Relaxed structures from a DFT study of Bi on Si's site at the 90° Shockley partial in Si (Fd-3m)

They can include metastable forms and reference structures, such as a clean host or a free molecule. Learned potentials proposed many of the starting structures, and made any amorphous part.

The defect in the dipole's cell (BiSi575, charge +1), relaxed in r2SCAN:
576
Lattice="18.8602 -18.9094 0.0129 21.0645 18.9094 -0.0214 0 0 15.3992" pbc="T T T"
Si 19.64 -16.157 0.016
Si 21.836 -15.376 0.009
Si 15.063 -13.003 0.012
Si 17.285 -12.212 0.009
Si 23.933 -12.169 0.009
Si 10.53 -9.868 0.011
Si 17.256 -9.849 0.006
Si 19.529 -6.681 0.005
Si 8.256 -5.885 0.01
Si 21.754 -5.891 0
Si 28.346 -5.93 0.022
Si 28.387 -3.585 0.03
Si 15.164 -3.523 0.002
Si 21.857 -3.531 0.006
Si 3.679 -2.761 0.02
Si 24.093 -2.747 -0.001
Si 17.737 -0.386 0.007
Si 1.081 0.39 0.029
Si 34.012 2.702 0.014
Si 7.344 2.785 0.001
Si 20.26 2.755 0.005
Si 13.746 2.896 0.017
Si 29.33 3.43 0.045
Si 22.51 3.547 0.005
Si 36.221 3.543 0.004
Si 15.954 3.609 0.007
Si 29.356 5.827 0.021
Si 16.017 5.944 0.01
Si 22.616 5.905 0.004
Si 31.602 6.641 -0.003
Si 18.227 6.713 0.004
Si 24.86 6.679 0.007
Si 24.889 9.045 0.003
Si 11.649 9.062 -0.009
Si 18.249 9.059 0.006
Si 13.853 9.827 0.026
Si 27.124 9.827 0.014
Si 20.456 9.85 -0.001
Si 20.421 12.205 -0.003
Si 27.1 12.202 0.002
Si 16.022 12.941 -0.011
Si 22.629 12.994 -0.005
Si 22.535 15.352 -0.007
Si 18.104 16.132 -0.011
Si 3.348 -0.403 0.08
Si 7.631 0.423 0.071
Si 13.828 12.159 0.058
Si 30.6 -2.854 0.157
Si 13.349 0.615 0.263
Si 31.136 -0.611 0.66
Si 11.136 0.616 1.255
Si 20.725 -9.931 1.721
Si 33.338 -0.611 1.659
Si 11.717 -3.423 1.805
Si 10.581 2.866 1.76
Si 16.319 -16.153 1.941
Si 18.522 -15.355 1.943
Si 18.415 -12.997 1.928
Si 25.033 -12.967 1.919
Si 13.884 -12.263 1.933
Si 20.645 -12.262 1.914
Si 13.849 -9.868 1.915
Si 27.195 -9.822 1.906
Si 16.076 -9.056 1.899
Si 29.411 -9.095 1.927
Si 9.423 -9.042 1.942
Si 22.87 -9.035 1.912
Si 29.403 -6.776 1.933
Si 16.152 -6.677 1.944
Si 22.84 -6.682 1.921
Si 9.43 -6.638 1.93
Si 18.389 -5.857 1.897
Si 25.058 -5.905 1.924
Si 11.681 -5.822 1.868
Si 25.145 -3.551 1.926
Si 4.833 -3.537 1.949
Si 18.51 -3.5 1.925
Si 33.749 -2.899 1.928
Si 14.053 -2.696 1.907
Si 20.773 -2.737 1.926
Si 21.049 -0.387 1.911
Si 27.614 -0.426 1.883
Si 23.322 0.397 1.862
Si 37.707 0.397 1.914
Si 23.621 2.746 1.918
Si 4.08 2.752 1.933
Si 16.967 2.762 1.937
Si 32.726 3.379 1.929
Si 25.915 3.492 1.915
Si 6.23 3.601 1.904
Si 19.194 3.551 1.933
Si 12.714 3.731 1.922
Si 32.709 5.794 1.919
Si 19.297 5.905 1.929
Si 25.986 5.868 1.921
Si 12.738 6.037 1.931
Si 14.951 6.741 1.935
Si 21.521 6.699 1.928
Si 8.349 6.765 1.862
Si 28.261 9.028 1.938
Si 14.956 9.068 1.946
Si 21.554 9.059 1.927
Si 17.154 9.849 1.93
Si 23.779 9.846 1.926
Si 17.117 12.191 1.928
Si 23.754 12.21 1.924
Si 19.309 12.988 1.923
Si 25.977 13.007 1.927
Si 19.21 15.338 1.915
Si 21.396 16.14 1.916
Si 21.08 18.499 1.926
Si 31.595 -6.011 2.021
Si 27.362 -2.784 1.957
Si 7.056 -2.709 1.957
Si 14.53 -0.369 2.009
Si 4.481 0.406 2.001
Si 16.746 0.409 1.96
Si 30.379 2.644 2.03
Si 28.247 6.628 1.96
Si 31.575 -3.687 2.09
Si 6.794 -0.343 2.107
Si 29.81 0.337 2.323
Si 11.235 -0.342 3.462
Si 34.244 0.326 3.678
Si 9.471 3.681 3.695
Si 26.099 -9.069 3.839
Si 12.761 -9.03 3.847
Si 12.781 -6.63 3.825
Si 24.097 -2.735 3.849
Si 10.657 -2.648 3.754
Si 24.304 -0.386 3.824
Si 36.561 -0.42 3.784
Si 1.102 0.4 3.846
Si 26.521 0.378 3.776
Si 33.971 2.688 3.829
Si 13.687 2.784 3.827
Si 22.524 3.544 3.845
Si 36.193 3.506 3.836
Si 22.628 5.907 3.847
Si 9.455 6.006 3.764
Si 24.874 6.684 3.844
Si 24.907 9.06 3.846
Si 20.412 12.195 3.848
Si 27.144 12.251 3.847
Si 22.619 12.984 3.846
Si 22.518 15.34 3.841
Si 18.107 16.143 3.838
Si 19.647 -16.15 3.869
Si 21.835 -15.355 3.87
Si 15.031 -13.044 3.859
Si 21.75 -13.003 3.863
Si 17.258 -12.275 3.861
Si 23.94 -12.205 3.857
Si 10.535 -9.873 3.863
Si 17.013 -9.939 3.86
Si 23.903 -9.863 3.855
Bi 19.487 -9.058 3.859
Si 26.095 -6.742 3.85
Si 19.526 -6.431 3.857
Si 28.311 -6.039 3.854
Si 15.04 -5.861 3.864
Si 21.797 -5.852 3.856
Si 8.319 -5.805 3.864
Si 28.332 -3.732 3.864
Si 34.816 -3.612 3.88
Si 15.123 -3.483 3.87
Si 21.871 -3.504 3.852
Si 8.309 -3.39 3.854
Si 3.654 -2.77 3.864
Si 17.415 -2.729 3.867
Si 3.335 -0.41 3.87
Si 17.723 -0.381 3.922
Si 13.431 0.427 3.901
Si 19.997 0.403 3.872
Si 26.987 2.704 3.877
Si 20.273 2.754 3.855
Si 7.299 2.889 3.857
Si 15.902 3.558 3.857
Si 29.351 5.82 3.916
Si 15.994 5.909 3.859
Si 31.602 6.632 3.855
Si 18.209 6.691 3.853
Si 11.646 6.773 3.852
Si 18.238 9.04 3.851
Si 11.643 9.092 3.859
Si 13.86 9.817 3.878
Si 20.445 9.839 3.852
Si 27.146 9.859 3.855
Si 13.842 12.139 3.91
Si 16.02 12.956 3.862
Si 30.466 -2.871 4.025
Si 29.322 3.422 3.979
Si 7.705 0.599 4.124
Si 29.908 -0.621 4.531
Si 9.909 0.606 5.124
Si 27.695 -0.613 5.523
Si 10.448 2.85 5.628
Si 11.707 -3.433 5.739
Si 33.411 -0.436 5.716
Si 37.694 0.389 5.704
Si 8.363 6.746 5.715
Si 21.101 18.506 5.742
Si 16.294 -16.162 5.788
Si 18.504 -15.367 5.793
Si 18.405 -13.007 5.801
Si 25.032 -12.952 5.799
Si 20.636 -12.274 5.812
Si 13.928 -12.215 5.788
Si 13.871 -9.837 5.786
Si 27.203 -9.831 5.761
Si 22.858 -9.053 5.803
Si 29.406 -9.065 5.794
Si 9.421 -9.048 5.791
Si 16.094 -9.042 5.822
Si 16.166 -6.672 5.775
Si 22.821 -6.704 5.793
Si 29.399 -6.743 5.802
Si 9.429 -6.647 5.786
Si 31.603 -6.002 5.844
Si 18.4 -5.856 5.821
Si 25.035 -5.94 5.777
Si 11.675 -5.83 5.765
Si 4.817 -3.554 5.78
Si 25.093 -3.603 5.78
Si 18.524 -3.504 5.795
Si 27.303 -2.896 5.769
Si 33.703 -2.797 5.785
Si 7.027 -2.712 5.771
Si 14.013 -2.69 5.82
Si 20.786 -2.737 5.784
Si 21.066 -0.389 5.793
Si 4.32 0.4 5.822
Si 16.587 0.415 5.847
Si 23.307 0.41 5.773
Si 4.084 2.764 5.784
Si 16.955 2.756 5.785
Si 23.6 2.759 5.781
Si 19.19 3.543 5.777
Si 25.874 3.529 5.781
Si 32.852 3.501 5.788
Si 6.24 3.623 5.801
Si 12.66 3.584 5.754
Si 12.706 5.929 5.762
Si 19.296 5.902 5.777
Si 25.97 5.895 5.78
Si 32.772 5.874 5.777
Si 14.917 6.697 5.784
Si 21.523 6.69 5.774
Si 28.225 6.664 5.81
Si 14.939 9.036 5.799
Si 21.554 9.05 5.773
Si 28.252 9.049 5.787
Si 17.146 9.818 5.776
Si 23.779 9.834 5.772
Si 17.121 12.159 5.773
Si 23.749 12.198 5.768
Si 19.305 12.987 5.771
Si 25.97 12.992 5.77
Si 19.214 15.344 5.766
Si 21.402 16.144 5.766
Si 31.578 -3.68 5.898
Si 6.529 -0.378 5.883
Si 14.265 -0.33 5.947
Si 30.629 2.675 5.89
Si 20.714 -9.944 5.999
Si 31.228 0.368 6.177
Si 9.815 -0.374 7.309
Si 26.778 0.332 7.539
Si 10.406 -2.682 7.597
Si 24.455 -0.405 7.64
Si 34.516 0.368 7.601
Si 9.467 3.674 7.587
Si 9.447 5.996 7.642
Si 19.64 -16.157 7.721
Si 21.836 -15.376 7.73
Si 15.063 -13.003 7.717
Si 21.757 -13.026 7.739
Si 17.285 -12.212 7.725
Si 23.933 -12.169 7.716
Si 10.53 -9.868 7.723
Si 17.256 -9.849 7.72
Si 23.938 -9.825 7.732
Si 12.758 -9.051 7.712
Si 26.136 -9.037 7.696
Si 12.806 -6.666 7.676
Si 19.529 -6.681 7.718
Si 26.134 -6.697 7.703
Si 8.256 -5.885 7.71
Si 15.063 -5.891 7.71
Si 21.754 -5.891 7.717
Si 28.345 -5.93 7.723
Si 28.387 -3.585 7.732
Si 34.807 -3.634 7.685
Si 8.184 -3.512 7.698
Si 15.164 -3.523 7.706
Si 21.857 -3.532 7.711
Si 3.679 -2.761 7.719
Si 17.432 -2.731 7.719
Si 24.093 -2.747 7.702
Si 17.737 -0.387 7.719
Si 36.724 -0.414 7.664
Si 1.081 0.39 7.73
Si 19.978 0.407 7.697
Si 27.023 2.693 7.667
Si 34.012 2.702 7.714
Si 7.344 2.786 7.702
Si 20.26 2.755 7.707
Si 13.746 2.896 7.716
Si 29.33 3.43 7.747
Si 22.51 3.547 7.707
Si 36.221 3.543 7.706
Si 15.954 3.609 7.707
Si 29.356 5.827 7.722
Si 16.017 5.944 7.709
Si 22.616 5.905 7.704
Si 31.601 6.641 7.702
Si 11.65 6.74 7.682
Si 18.227 6.713 7.703
Si 24.86 6.679 7.707
Si 24.889 9.045 7.703
Si 11.649 9.062 7.69
Si 18.249 9.059 7.704
Si 13.853 9.827 7.724
Si 27.124 9.827 7.715
Si 20.456 9.85 7.698
Si 20.421 12.205 7.696
Si 27.1 12.202 7.701
Si 16.021 12.941 7.689
Si 22.629 12.994 7.695
Si 22.535 15.352 7.692
Si 18.104 16.132 7.689
Si 19.477 -9.044 7.768
Si 3.348 -0.403 7.781
Si 7.631 0.423 7.772
Si 13.828 12.159 7.757
Si 30.6 -2.854 7.858
Si 13.349 0.614 7.963
Si 31.136 -0.61 8.362
Si 11.136 0.616 8.954
Si 33.339 -0.607 9.362
Si 11.717 -3.423 9.506
Si 10.581 2.866 9.459
Si 16.322 -16.15 9.643
Si 18.524 -15.352 9.646
Si 18.424 -12.996 9.643
Si 25.033 -12.966 9.626
Si 13.89 -12.258 9.64
Si 20.631 -12.206 9.642
Si 13.885 -9.865 9.631
Si 27.207 -9.823 9.615
Si 16.125 -9.061 9.643
Si 29.42 -9.095 9.629
Si 9.419 -9.042 9.647
Si 22.815 -9.04 9.639
Si 29.405 -6.776 9.633
Si 16.165 -6.685 9.641
Si 22.842 -6.69 9.637
Si 9.431 -6.638 9.631
Si 18.41 -5.9 9.64
Si 25.056 -5.906 9.627
Si 11.682 -5.822 9.571
Si 25.144 -3.554 9.628
Si 4.833 -3.538 9.648
Si 18.519 -3.534 9.641
Si 33.75 -2.896 9.629
Si 14.053 -2.697 9.61
Si 20.77 -2.744 9.632
Si 21.048 -0.393 9.614
Si 27.613 -0.427 9.584
Si 23.32 0.393 9.564
Si 37.708 0.4 9.614
Si 4.084 2.744 9.641
Si 23.621 2.742 9.619
Si 16.966 2.766 9.639
Si 32.73 3.383 9.631
Si 25.914 3.49 9.616
Si 6.231 3.601 9.606
Si 19.193 3.552 9.634
Si 12.714 3.731 9.62
Si 32.715 5.798 9.621
Si 19.297 5.906 9.629
Si 25.985 5.867 9.621
Si 12.739 6.038 9.63
Si 14.952 6.742 9.634
Si 21.521 6.699 9.628
Si 8.35 6.765 9.563
Si 28.258 9.027 9.64
Si 14.958 9.069 9.644
Si 21.554 9.059 9.626
Si 17.156 9.849 9.628
Si 23.778 9.846 9.625
Si 17.118 12.192 9.627
Si 23.753 12.21 9.623
Si 19.309 12.988 9.622
Si 25.977 13.006 9.626
Si 19.21 15.338 9.614
Si 21.396 16.14 9.616
Si 21.079 18.498 9.626
Si 20.608 -9.848 9.66
Si 31.597 -6.01 9.721
Si 27.36 -2.784 9.658
Si 7.057 -2.711 9.656
Si 14.53 -0.369 9.71
Si 4.483 0.4 9.703
Si 16.745 0.414 9.666
Si 30.381 2.645 9.732
Si 28.246 6.628 9.661
Si 31.576 -3.686 9.79
Si 6.796 -0.346 9.807
Si 29.809 0.338 10.023
Si 11.234 -0.342 11.161
Si 34.25 0.335 11.378
Si 9.473 3.68 11.395
Si 26.1 -9.069 11.539
Si 12.769 -9.031 11.547
Si 26.1 -6.742 11.55
Si 12.789 -6.632 11.524
Si 24.078 -2.756 11.548
Si 10.656 -2.648 11.453
Si 24.296 -0.402 11.524
Si 36.563 -0.419 11.484
Si 1.103 0.398 11.546
Si 26.514 0.371 11.475
Si 33.983 2.701 11.528
Si 13.686 2.785 11.527
Si 22.524 3.542 11.544
Si 36.207 3.528 11.536
Si 22.627 5.906 11.547
Si 9.458 6.004 11.464
Si 24.873 6.683 11.543
Si 24.904 9.059 11.545
Si 20.412 12.194 11.548
Si 27.143 12.251 11.546
Si 22.618 12.983 11.546
Si 22.517 15.338 11.54
Si 18.108 16.145 11.538
Si 19.649 -16.153 11.569
Si 21.835 -15.353 11.57
Si 15.061 -13.015 11.558
Si 21.741 -13.002 11.562
Si 17.284 -12.217 11.561
Si 23.931 -12.198 11.557
Si 10.54 -9.873 11.563
Si 17.26 -9.852 11.559
Si 23.902 -9.854 11.555
Si 19.484 -9.057 11.558
Si 19.524 -6.696 11.557
Si 28.313 -6.039 11.554
Si 15.051 -5.868 11.564
Si 21.748 -5.9 11.556
Si 8.319 -5.805 11.564
Si 28.333 -3.732 11.563
Si 34.817 -3.611 11.58
Si 15.127 -3.49 11.569
Si 21.851 -3.545 11.551
Si 8.309 -3.391 11.554
Si 3.654 -2.774 11.564
Si 17.419 -2.736 11.566
Si 3.334 -0.416 11.57
Si 17.724 -0.386 11.622
Si 13.429 0.428 11.6
Si 19.995 0.402 11.572
Si 26.984 2.699 11.576
Si 20.273 2.753 11.554
Si 7.301 2.887 11.556
Si 15.9 3.563 11.557
Si 29.351 5.819 11.615
Si 15.993 5.912 11.559
Si 31.603 6.632 11.554
Si 18.209 6.692 11.552
Si 11.649 6.773 11.552
Si 18.238 9.041 11.55
Si 11.653 9.092 11.559
Si 13.866 9.818 11.578
Si 20.445 9.839 11.551
Si 27.142 9.859 11.555
Si 13.844 12.14 11.61
Si 16.021 12.957 11.562
Si 30.466 -2.87 11.725
Si 29.321 3.421 11.679
Si 7.706 0.597 11.823
Si 29.908 -0.619 12.231
Si 9.909 0.606 12.824
Si 27.695 -0.614 13.221
Si 10.448 2.849 13.328
Si 11.707 -3.433 13.437
Si 33.413 -0.432 13.413
Si 37.695 0.392 13.403
Si 8.365 6.745 13.412
Si 21.101 18.506 13.442
Si 16.297 -16.159 13.485
Si 18.506 -15.364 13.49
Si 18.413 -13.005 13.485
Si 25.032 -12.952 13.492
Si 13.934 -12.209 13.481
Si 20.622 -12.217 13.483
Si 20.597 -9.859 13.46
Si 13.907 -9.834 13.469
Si 27.214 -9.832 13.451
Si 22.804 -9.058 13.475
Si 29.414 -9.064 13.49
Si 9.417 -9.048 13.485
Si 16.143 -9.047 13.478
Si 16.179 -6.679 13.478
Si 22.823 -6.712 13.477
Si 29.402 -6.743 13.501
Si 9.429 -6.647 13.485
Si 31.605 -6 13.543
Si 18.422 -5.898 13.478
Si 25.033 -5.941 13.473
Si 11.676 -5.83 13.461
Si 4.817 -3.555 13.48
Si 25.092 -3.606 13.477
Si 18.533 -3.538 13.478
Si 27.301 -2.896 13.468
Si 33.705 -2.794 13.483
Si 7.027 -2.714 13.47
Si 14.014 -2.692 13.515
Si 20.783 -2.744 13.477
Si 21.066 -0.395 13.489
Si 4.321 0.394 13.519
Si 16.585 0.419 13.54
Si 23.305 0.406 13.471
Si 4.088 2.755 13.475
Si 16.954 2.759 13.482
Si 23.6 2.755 13.48
Si 19.189 3.544 13.475
Si 25.873 3.528 13.48
Si 32.855 3.505 13.485
Si 6.24 3.622 13.499
Si 12.66 3.584 13.454
Si 12.707 5.929 13.463
Si 19.295 5.902 13.476
Si 25.969 5.893 13.479
Si 32.778 5.878 13.474
Si 14.917 6.699 13.485
Si 21.523 6.69 13.473
Si 28.224 6.663 13.509
Si 14.941 9.037 13.501
Si 21.553 9.05 13.473
Si 28.249 9.048 13.485
Si 17.147 9.818 13.477
Si 23.778 9.834 13.472
Si 17.121 12.159 13.472
Si 23.748 12.198 13.468
Si 19.305 12.987 13.471
Si 25.969 12.991 13.47
Si 19.214 15.344 13.465
Si 21.403 16.143 13.466
Si 31.58 -3.678 13.597
Si 6.53 -0.38 13.583
Si 14.265 -0.33 13.645
Si 30.632 2.677 13.588
Si 31.229 0.37 13.875
Si 9.815 -0.374 15.009
Si 26.779 0.333 15.237
Si 10.406 -2.682 15.295
Si 24.456 -0.405 15.339
Si 34.516 0.368 15.301
Si 9.467 3.673 15.287
Si 9.447 5.996 15.34
Si 21.756 -13.026 15.389
Si 23.938 -9.826 15.384
Si 12.759 -9.051 15.383
Si 19.477 -9.044 15.355
Si 26.136 -9.037 15.374
Si 12.806 -6.666 15.373
Si 26.134 -6.697 15.397
Si 15.063 -5.891 15.4
Si 34.808 -3.634 15.383
Si 8.184 -3.512 15.398
Si 17.432 -2.73 15.389
Si 36.724 -0.413 15.362
Si 19.978 0.407 15.391
Si 27.023 2.694 15.366
Si 11.65 6.74 15.382
